Relaxed structures: Fm-3m Pt(111) on Im-3m Ta(111)

3 cells of Pt(111) on 1 of Ta(111), with [11-2] along [10-1]; the film is strained by −3.4% and −3.4% in the plane and +4.6% along its normal. The learned potential PET-MAD placed the film on the substrate, for up to three pairs of terminations. DFT then relaxed up to 6 Å on each side of the interface, with the rest of the substrate held and the rest of the film rigid, and the same atoms of each slab alone.

The interface (Pt18Ta13), relaxed in r2SCAN+rVV10:
31
Lattice="4.6585 0 0 -2.3292 4.0343 0 0 0 38.4" pbc="T T F"
Ta 0.004 0.003 6.601
Ta 2.335 1.345 7.343
Ta 0.008 2.689 8.086
Ta 0.004 0.003 9.198
Ta 2.332 1.346 10.098
Ta 0.001 2.69 11.059
Ta 0 0 12.014
Ta 2.319 1.35 12.92
Ta -0.021 2.696 13.881
Ta 4.637 0.002 14.909
Ta 2.323 1.337 15.746
Ta 0.03 2.653 16.684
Ta 2.344 3.994 17.854
Pt 2.274 1.338 18.328
Pt -0.245 2.771 19.299
Pt 3.974 0.336 20.264
Pt 0.905 0.287 22.319
Pt 0.871 2.949 22.307
Pt 3.198 1.657 22.417
Pt 2.466 0.331 24.737
Pt 0.144 1.686 24.735
Pt 2.464 3.03 24.742
Pt 4.086 0.394 27.095
Pt 1.757 1.739 27.095
Pt -0.573 3.084 27.095
Pt 0.979 0.389 29.457
Pt 3.308 1.734 29.457
Pt 0.979 3.079 29.457
Pt 2.528 0.391 31.865
Pt 0.199 1.735 31.865
Pt 2.528 3.08 31.865

The strained slab of Fm-3m Pt(111) alone (Pt18), relaxed in r2SCAN+rVV10:
18
Lattice="4.6585 0 0 -2.3292 4.0343 0 0 0 25.6" pbc="T T F"
Pt 2.639 0.405 6.864
Pt 0.309 1.75 6.864
Pt 2.639 3.095 6.864
Pt 3.968 0.027 9.263
Pt 1.638 1.372 9.263
Pt -0.691 2.717 9.263
Pt 2.856 0.796 11.636
Pt 0.526 2.141 11.636
Pt -1.803 3.486 11.636
Pt 4.118 0.294 14.015
Pt 1.788 1.638 14.015
Pt -0.541 2.983 14.015
Pt 1.01 0.289 16.376
Pt 3.34 1.633 16.376
Pt 1.011 2.978 16.376
Pt 2.56 0.29 18.784
Pt 0.23 1.635 18.784
Pt 2.56 2.98 18.784
